Relaxed structures from a DFT study of Ta((CH3)3CN)(N(CH3)2)3 adsorbed on Si-terminated TaSi2(10-12)

They can include metastable forms and reference structures, such as a clean host or a free molecule. Learned potentials proposed many of the starting structures, and made any amorphous part.

A slab (C10H27N4Si80Ta37), relaxed in rev-vdW-DF2 with the first 60 atoms held:
158
Lattice="14.3049 0 0 -1.4219 14.2341 0 0 0 27.5" pbc="T T F"
Si 10.787 1.638 6
Si 6.519 2.264 6.038
Si -0.297 5.197 6
Si 9.74 5.822 6.038
Si 2.923 8.755 6
Si 12.961 9.381 6.038
Si 6.144 12.314 6
Si 1.877 12.939 6.038
Si 13.721 0.529 6.488
Si 2.636 4.087 6.488
Si 5.857 7.646 6.488
Si 9.078 11.204 6.488
Ta 8.317 0.564 6.88
Si 4.068 1.101 6.86
Ta 11.538 4.123 6.88
Si 7.289 4.66 6.86
Ta 0.454 7.681 6.88
Si 10.509 8.218 6.86
Ta 3.675 11.24 6.88
Si -0.575 11.777 6.86
Ta 0.257 3.004 7.31
Ta 3.478 6.563 7.31
Ta 6.698 10.121 7.31
Ta 9.919 13.68 7.31
Ta 1.67 0.107 7.74
Ta 4.891 3.665 7.74
Ta 8.112 7.224 7.74
Ta 11.332 10.782 7.74
Si 9.069 3.049 7.759
Si 12.289 6.607 7.759
Si 1.205 10.166 7.759
Si 4.426 13.724 7.759
Si 12.182 1.921 8.132
Si 1.098 5.48 8.132
Si 4.319 9.038 8.132
Si 7.539 12.597 8.132
Si 6.761 2.045 8.581
Si 2.493 2.671 8.62
Si 9.981 5.604 8.581
Si 5.714 6.229 8.62
Si 13.202 9.162 8.581
Si 8.935 9.788 8.62
Si 2.118 12.721 8.581
Si 12.156 13.346 8.62
Si 9.695 0.936 9.069
Si 12.915 4.494 9.069
Si 1.831 8.053 9.069
Si 5.052 11.611 9.069
Si 0.042 1.508 9.442
Si 3.263 5.067 9.442
Si 6.483 8.625 9.442
Si 9.704 12.184 9.442
Ta 4.291 0.971 9.461
Ta 7.512 4.53 9.461
Ta 10.733 8.088 9.461
Ta -0.351 11.647 9.461
Ta 10.536 3.411 9.891
Ta -0.548 6.97 9.891
Ta 2.672 10.528 9.891
Ta 5.893 14.087 9.891
Ta 11.959 0.524 10.29
Si 5.044 3.445 10.304
Ta 0.864 4.07 10.293
Si 8.268 7.026 10.34
Ta 4.08 7.637 10.275
Si 11.494 10.563 10.303
Si 0.411 14.117 10.311
Ta 7.307 11.187 10.37
Si 8.185 2.315 10.681
Si 11.404 5.879 10.687
Si 0.309 9.439 10.684
Si 3.538 13.004 10.714
Si 8.135 13.705 11.097
Si 12.779 3.083 11.163
Si 1.688 6.627 11.155
Si 9.169 9.551 11.182
Si 4.92 10.221 11.191
Si 12.374 13.126 11.231
Si 2.695 2.451 11.264
Si 5.907 6.058 11.362
Si 5.637 1.353 11.707
Si 8.878 4.905 11.7
Si 12.105 8.478 11.704
Si 1.013 12.036 11.721
Ta 0.273 1.405 12.032
Ta 3.499 4.957 12.02
Ta 9.961 12.08 12.013
Ta 6.734 8.59 12.089
Si 2.463 9.047 12.128
Si 10.415 1.947 12.202
Si 13.631 5.476 12.184
Si 5.75 12.578 12.23
Ta 3.313 0.225 12.396
Ta 6.541 3.767 12.351
Ta 9.798 7.342 12.388
Ta 12.984 10.9 12.382
Ta 7.909 0.928 12.81
Ta 11.123 4.483 12.838
Si 4.211 7.421 12.846
Ta 0.053 8.027 12.825
Ta 3.289 11.548 12.82
Si 12.249 0.328 12.918
Si 1.123 3.821 12.935
Si 4.171 2.667 13.238
Si 10.519 9.784 13.211
Si 7.817 10.973 13.168
Si -0.507 13.333 13.233
Si 7.48 6.365 13.346
Si 8.477 13.749 13.457
Si 12.798 2.716 13.58
Si 8.836 3.314 13.602
Si 1.663 6.181 13.561
Si 12.124 6.853 13.586
Si 1 10.433 13.62
Si 4.229 13.977 13.615
Si 4.831 9.575 13.786
H 4.987 6.339 14.97
Ta 7.281 8.763 14.984
N 7.688 11.033 15.096
N 7.104 6.429 15.18
H 5.671 11.739 15.169
H 2.72 8.612 15.316
H 5.759 4.783 15.361
H 10.422 7.628 15.502
N 5.423 9.114 15.496
H 9.791 10.829 15.46
H 9.183 12.506 15.502
C 5.786 5.87 15.554
H 6.904 12.952 15.591
H 9.121 5.942 15.68
C 6.628 11.889 15.679
C 8.944 11.456 15.757
H 3.439 11.006 15.937
H 7.94 4.655 15.997
C 8.104 5.745 16.032
H 3.502 7.211 16.094
C 3.209 8.259 16.237
C 10.119 8.111 16.436
N 8.75 8.585 16.361
H 5.605 6.041 16.627
H 10.817 8.955 16.617
C 4.405 9.153 16.612
H 6.516 11.643 16.747
H 8.812 11.406 16.846
C 3.848 10.566 16.861
H 2.459 8.295 17.041
H 7.996 6.088 17.074
H 10.249 7.392 17.269
H 4.603 11.244 17.276
H 7.414 9.653 17.621
H 3.024 10.496 17.587
C 8.34 9.063 17.678
H 5.593 7.721 17.782
C 5.009 8.64 17.928
H 9.12 9.71 18.122
H 8.166 8.226 18.382
H 5.65 9.394 18.402
H 4.196 8.418 18.634

A slab (C10H27N4Si80Ta37), relaxed in rev-vdW-DF2 with the first 60 atoms held:
158
Lattice="14.3049 0 0 -1.4219 14.2341 0 0 0 27.5" pbc="T T F"
Si 10.787 1.638 6
Si 6.519 2.264 6.038
Si -0.297 5.197 6
Si 9.74 5.822 6.038
Si 2.923 8.755 6
Si 12.961 9.381 6.038
Si 6.144 12.314 6
Si 1.877 12.939 6.038
Si 13.721 0.529 6.488
Si 2.636 4.087 6.488
Si 5.857 7.646 6.488
Si 9.078 11.204 6.488
Ta 8.317 0.564 6.88
Si 4.068 1.101 6.86
Ta 11.538 4.123 6.88
Si 7.289 4.66 6.86
Ta 0.454 7.681 6.88
Si 10.509 8.218 6.86
Ta 3.675 11.24 6.88
Si -0.575 11.777 6.86
Ta 0.257 3.004 7.31
Ta 3.478 6.563 7.31
Ta 6.698 10.121 7.31
Ta 9.919 13.68 7.31
Ta 1.67 0.107 7.74
Ta 4.891 3.665 7.74
Ta 8.112 7.224 7.74
Ta 11.332 10.782 7.74
Si 9.069 3.049 7.759
Si 12.289 6.607 7.759
Si 1.205 10.166 7.759
Si 4.426 13.724 7.759
Si 12.182 1.921 8.132
Si 1.098 5.48 8.132
Si 4.319 9.038 8.132
Si 7.539 12.597 8.132
Si 6.761 2.045 8.581
Si 2.493 2.671 8.62
Si 9.981 5.604 8.581
Si 5.714 6.229 8.62
Si 13.202 9.162 8.581
Si 8.935 9.788 8.62
Si 2.118 12.721 8.581
Si 12.156 13.346 8.62
Si 9.695 0.936 9.069
Si 12.915 4.494 9.069
Si 1.831 8.053 9.069
Si 5.052 11.611 9.069
Si 0.042 1.508 9.442
Si 3.263 5.067 9.442
Si 6.483 8.625 9.442
Si 9.704 12.184 9.442
Ta 4.291 0.971 9.461
Ta 7.512 4.53 9.461
Ta 10.733 8.088 9.461
Ta -0.351 11.647 9.461
Ta 10.536 3.411 9.891
Ta -0.548 6.97 9.891
Ta 2.672 10.528 9.891
Ta 5.893 14.087 9.891
Ta 11.953 0.524 10.303
Si 5.045 3.443 10.314
Ta 0.869 4.062 10.29
Si 8.263 7.004 10.31
Ta 4.086 7.632 10.301
Si 11.492 10.558 10.314
Ta 7.307 11.191 10.3
Si 0.402 14.12 10.316
Si 8.181 2.324 10.696
Si 11.407 5.886 10.695
Si 0.319 9.442 10.694
Si 3.535 13.005 10.699
Si 12.792 3.095 11.162
Si 1.696 6.637 11.158
Si 4.914 10.201 11.175
Si 8.135 13.761 11.171
Si 2.697 2.453 11.263
Si 5.915 6.014 11.26
Si 9.136 9.577 11.262
Si 12.367 13.126 11.251
Si 5.646 1.364 11.716
Si 8.874 4.924 11.709
Si 12.083 8.488 11.726
Si 1.005 12.033 11.715
Ta 0.274 1.409 12.027
Ta 3.498 4.963 12.03
Ta 6.723 8.524 12.025
Ta 9.944 12.08 12.021
Si 10.403 1.906 12.223
Si 13.615 5.496 12.185
Si 2.543 9.037 12.212
Si 5.763 12.6 12.21
Ta 3.32 0.228 12.389
Ta 6.546 3.79 12.385
Ta 9.769 7.345 12.364
Ta 12.984 10.902 12.393
Ta 7.913 0.915 12.836
Ta 11.162 4.466 12.821
Ta 0.047 8.036 12.816
Ta 3.27 11.591 12.839
Si 12.228 0.249 12.902
Si 1.078 3.834 12.923
Si 4.347 7.377 12.945
Si 7.576 10.929 12.943
Si 4.147 2.67 13.242
Si 7.374 6.223 13.235
Si 10.593 9.774 13.245
Si -0.49 13.336 13.241
Si 1.661 6.209 13.539
Si 8.884 3.321 13.598
Si 4.883 9.75 13.576
Si 1.011 10.415 13.615
Si 8.104 13.303 13.568
Si 4.225 13.99 13.617
Si 12.736 2.601 13.668
Si 12.036 6.796 13.738
N 12.779 2.372 15.532
H 2.221 4.438 15.511
H 10.677 1.988 15.568
H 0.582 2.209 15.617
H 9.812 6.423 15.593
N 11.899 6.859 15.625
H 11.707 0.539 15.715
H 14.014 0.665 15.813
H 10.211 8.139 15.845
Ta 12.475 4.632 15.865
H -0.498 7.741 15.882
C 11.607 1.599 16.008
C 14.004 1.741 16.065
C 10.515 7.107 16.091
H 12.432 8.865 16.084
H 9.659 4.114 16.152
H 1.611 6.923 16.277
C 12.79 7.839 16.281
C 2.172 4.223 16.588
N -0.22 4.896 16.599
H 2.017 3.145 16.72
H 3.148 4.478 17.026
H 11.548 1.664 17.107
H 14.04 1.856 17.161
C 9.901 4.131 17.228
H 10.463 6.963 17.182
C 1.067 5.047 17.273
C 1.493 6.526 17.296
N 11.323 4.391 17.45
H 12.808 7.664 17.369
H 9.61 3.154 17.655
H 9.282 4.913 17.704
H 2.46 6.618 17.813
H 0.757 7.14 17.832
C 0.942 4.561 18.73
H 0.543 3.538 18.771
C 11.621 4.431 18.872
H 12.68 4.629 19.038
H 1.934 4.565 19.206
H 0.29 5.226 19.313
H 11.354 3.47 19.352
H 11.023 5.218 19.37

A slab (C10H27N4Si80Ta37), relaxed in rev-vdW-DF2 with the first 60 atoms held:
158
Lattice="14.3049 0 0 -1.4219 14.2341 0 0 0 27.5" pbc="T T F"
Si 10.787 1.638 6
Si 6.519 2.264 6.038
Si -0.297 5.197 6
Si 9.74 5.822 6.038
Si 2.923 8.755 6
Si 12.961 9.381 6.038
Si 6.144 12.314 6
Si 1.877 12.939 6.038
Si 13.721 0.529 6.488
Si 2.636 4.087 6.488
Si 5.857 7.646 6.488
Si 9.078 11.204 6.488
Ta 8.317 0.564 6.88
Si 4.068 1.101 6.86
Ta 11.538 4.123 6.88
Si 7.289 4.66 6.86
Ta 0.454 7.681 6.88
Si 10.509 8.218 6.86
Ta 3.675 11.24 6.88
Si -0.575 11.777 6.86
Ta 0.257 3.004 7.31
Ta 3.478 6.563 7.31
Ta 6.698 10.121 7.31
Ta 9.919 13.68 7.31
Ta 1.67 0.107 7.74
Ta 4.891 3.665 7.74
Ta 8.112 7.224 7.74
Ta 11.332 10.782 7.74
Si 9.069 3.049 7.759
Si 12.289 6.607 7.759
Si 1.205 10.166 7.759
Si 4.426 13.724 7.759
Si 12.182 1.921 8.132
Si 1.098 5.48 8.132
Si 4.319 9.038 8.132
Si 7.539 12.597 8.132
Si 6.761 2.045 8.581
Si 2.493 2.671 8.62
Si 9.981 5.604 8.581
Si 5.714 6.229 8.62
Si 13.202 9.162 8.581
Si 8.935 9.788 8.62
Si 2.118 12.721 8.581
Si 12.156 13.346 8.62
Si 9.695 0.936 9.069
Si 12.915 4.494 9.069
Si 1.831 8.053 9.069
Si 5.052 11.611 9.069
Si 0.042 1.508 9.442
Si 3.263 5.067 9.442
Si 6.483 8.625 9.442
Si 9.704 12.184 9.442
Ta 4.291 0.971 9.461
Ta 7.512 4.53 9.461
Ta 10.733 8.088 9.461
Ta -0.351 11.647 9.461
Ta 10.536 3.411 9.891
Ta -0.548 6.97 9.891
Ta 2.672 10.528 9.891
Ta 5.893 14.087 9.891
Ta 11.953 0.509 10.291
Si 5.048 3.458 10.325
Ta 0.866 4.077 10.298
Si 8.274 7.001 10.312
Ta 4.085 7.631 10.294
Si 11.487 10.562 10.312
Ta 7.309 11.19 10.301
Si 0.399 14.124 10.305
Si 8.192 2.316 10.69
Si 11.408 5.884 10.685
Si 0.314 9.445 10.693
Si 3.544 12.997 10.69
Si 12.781 3.076 11.173
Si 5.916 6.007 11.248
Si 1.685 6.643 11.156
Si 4.917 10.194 11.165
Si 8.139 13.753 11.162
Si 2.683 2.48 11.317
Si 9.146 9.569 11.251
Si 12.362 13.135 11.271
Si 5.663 1.351 11.658
Si 8.877 4.92 11.711
Si 12.086 8.477 11.709
Si 1.003 12.036 11.707
Ta 0.288 1.409 12.036
Ta 3.504 4.991 12.007
Ta 6.724 8.523 12.028
Ta 9.946 12.083 12.021
Si 10.404 1.924 12.233
Si 13.623 5.491 12.214
Si 2.538 9.047 12.214
Si 5.772 12.587 12.21
Ta 3.325 0.222 12.351
Ta 6.566 3.763 12.408
Ta 9.766 7.342 12.39
Ta 12.983 10.904 12.385
Ta 7.887 0.916 12.816
Ta 11.151 4.494 12.809
Ta 0.045 8.047 12.839
Ta 3.267 11.586 12.831
Si 12.193 0.28 12.934
Si 1.117 3.852 12.933
Si 4.348 7.389 12.932
Si 7.59 10.935 12.946
Si 7.381 6.215 13.203
Si 10.585 9.785 13.241
Si -0.464 13.345 13.238
Si 4.268 2.752 13.325
Si 8.113 13.326 13.549
Si 12.771 2.663 13.582
Si 1.69 6.246 13.553
Si 12.096 6.873 13.617
Si 4.923 9.79 13.57
Si 1.002 10.444 13.621
Si 4.2 13.995 13.553
Si 8.851 3.287 13.68
N 4.102 2.78 15.198
H 3.868 4.902 15.224
H 3.796 0.69 15.468
H 2.31 1.681 15.537
H 2.369 3.977 15.502
H 5.974 5.837 15.544
Ta 6.459 2.855 15.56
N 8.708 3.337 15.566
H 9.384 1.327 15.72
C 3.452 4.009 15.709
H 8.53 5.459 15.674
H 5.876 13.082 15.69
C 3.379 1.642 15.812
H 10.648 2.564 15.998
H 10.162 4.831 16.005
C 9.587 2.306 16.171
C 9.085 4.642 16.155
N 6.58 1.358 16.529
C 5.976 5.665 16.631
H 3.505 13.383 16.551
H 7.25 13.769 16.592
C 6.233 13.367 16.69
H 3.602 4.077 16.798
H 3.47 1.702 16.908
N 6.16 4.25 16.948
H 5.021 6.038 17.044
H 6.789 6.273 17.071
H 8.865 4.635 17.235
C 6.704 0.151 17.341
H 9.402 2.256 17.255
H 6.278 12.46 17.311
C 3.91 13.712 17.518
H 4.615 0.159 17.997
H 4.021 12.823 18.157
C 6.106 4.059 18.391
H 6.244 3.007 18.646
C 7.253 0.522 18.732
H 8.194 1.083 18.651
H 5.134 4.403 18.794
H 6.891 4.657 18.894
H 6.529 1.125 19.298
H 6.026 13.839 19.308

A slab (C10H27N4Si80Ta37), relaxed in rev-vdW-DF2 with the first 60 atoms held:
158
Lattice="14.3049 0 0 -1.4219 14.2341 0 0 0 27.5" pbc="T T F"
Si 10.787 1.638 6
Si 6.519 2.264 6.038
Si -0.297 5.197 6
Si 9.74 5.822 6.038
Si 2.923 8.755 6
Si 12.961 9.381 6.038
Si 6.144 12.314 6
Si 1.877 12.939 6.038
Si 13.721 0.529 6.488
Si 2.636 4.087 6.488
Si 5.857 7.646 6.488
Si 9.078 11.204 6.488
Ta 8.317 0.564 6.88
Si 4.068 1.101 6.86
Ta 11.538 4.123 6.88
Si 7.289 4.66 6.86
Ta 0.454 7.681 6.88
Si 10.509 8.218 6.86
Ta 3.675 11.24 6.88
Si -0.575 11.777 6.86
Ta 0.257 3.004 7.31
Ta 3.478 6.563 7.31
Ta 6.698 10.121 7.31
Ta 9.919 13.68 7.31
Ta 1.67 0.107 7.74
Ta 4.891 3.665 7.74
Ta 8.112 7.224 7.74
Ta 11.332 10.782 7.74
Si 9.069 3.049 7.759
Si 12.289 6.607 7.759
Si 1.205 10.166 7.759
Si 4.426 13.724 7.759
Si 12.182 1.921 8.132
Si 1.098 5.48 8.132
Si 4.319 9.038 8.132
Si 7.539 12.597 8.132
Si 6.761 2.045 8.581
Si 2.493 2.671 8.62
Si 9.981 5.604 8.581
Si 5.714 6.229 8.62
Si 13.202 9.162 8.581
Si 8.935 9.788 8.62
Si 2.118 12.721 8.581
Si 12.156 13.346 8.62
Si 9.695 0.936 9.069
Si 12.915 4.494 9.069
Si 1.831 8.053 9.069
Si 5.052 11.611 9.069
Si 0.042 1.508 9.442
Si 3.263 5.067 9.442
Si 6.483 8.625 9.442
Si 9.704 12.184 9.442
Ta 4.291 0.971 9.461
Ta 7.512 4.53 9.461
Ta 10.733 8.088 9.461
Ta -0.351 11.647 9.461
Ta 10.536 3.411 9.891
Ta -0.548 6.97 9.891
Ta 2.672 10.528 9.891
Ta 5.893 14.087 9.891
Ta 11.949 0.514 10.298
Si 5.037 3.443 10.299
Ta 0.865 4.08 10.298
Si 8.274 7.019 10.32
Si 11.493 10.564 10.305
Ta 7.307 11.19 10.288
Si 0.397 14.122 10.308
Ta 4.101 7.65 10.35
Si 8.19 2.316 10.679
Si 11.406 5.88 10.688
Si 0.322 9.441 10.694
Si 3.53 13.02 10.668
Si 4.919 10.188 11.118
Si 12.778 3.086 11.172
Si 1.699 6.656 11.168
Si 8.14 13.747 11.154
Si 2.692 2.457 11.261
Si 5.896 6.022 11.326
Si 9.133 9.567 11.257
Si 12.356 13.13 11.252
Si 5.639 1.346 11.71
Si 8.887 4.902 11.707
Si 12.104 8.482 11.699
Si 0.986 12.046 11.698
Ta 0.277 1.408 12.023
Ta 3.503 4.961 12.028
Ta 9.939 12.075 12.038
Ta 6.72 8.539 12.078
Si 10.423 1.91 12.182
Si 13.632 5.483 12.201
Si 5.75 12.607 12.193
Ta 6.55 3.754 12.324
Si 2.529 9.042 12.256
Ta 3.314 0.229 12.378
Ta 9.794 7.342 12.363
Ta 12.981 10.908 12.383
Ta 7.906 0.904 12.816
Ta 11.134 4.47 12.831
Ta 0.048 8.041 12.834
Ta 3.269 11.626 12.754
Si 12.215 0.268 12.943
Si 1.128 3.815 12.941
Si 7.567 11.005 12.902
Si 4.296 7.447 13.03
Si 4.166 2.667 13.227
Si 10.611 9.771 13.22
Si -0.495 13.347 13.232
Si 7.467 6.287 13.279
Si 12.751 2.635 13.575
Si 8.886 3.249 13.555
Si 1.66 6.194 13.554
Si 12.099 6.867 13.603
Si 5.165 10.136 13.616
Si 1.003 10.462 13.607
Si 8.186 13.409 13.565
Si 4.22 13.977 13.622
H 5.676 4.725 15.132
N 7.337 6.056 15.155
H 9.276 6.916 15.422
H 8.655 9.293 15.415
H 7.246 3.948 15.498
Ta 6.085 7.92 15.528
N 5.268 9.998 15.497
H 3.317 5.177 15.554
H 9.214 5.151 15.592
H 7.094 11.099 15.648
C 6.633 4.851 15.655
H 3.231 9.386 15.65
C 8.67 6.085 15.807
H 5.612 12.073 15.826
H 3.507 11.133 15.902
C 3.912 10.122 16.09
C 6.08 11.1 16.063
H 2.125 7.487 16.234
N 4.823 7.146 16.518
C 8.594 9.19 16.512
C 3.454 5.095 16.643
H 6.444 4.971 16.733
H 4.25 4.364 16.837
H 9.49 8.631 16.839
H 8.539 6.192 16.896
N 7.371 8.504 16.922
H 8.653 10.2 16.957
H 2.522 4.7 17.074
H 3.987 9.951 17.175
H 6.137 10.982 17.157
C 3.769 6.47 17.262
C 2.482 7.313 17.259
H 1.692 6.773 17.803
H 2.637 8.28 17.755
C 7.3 8.387 18.368
C 4.23 6.272 18.718
H 6.384 7.872 18.666
H 5.177 5.713 18.758
H 8.172 7.827 18.76
H 7.322 9.387 18.843
H 4.368 7.241 19.221
H 3.471 5.703 19.275
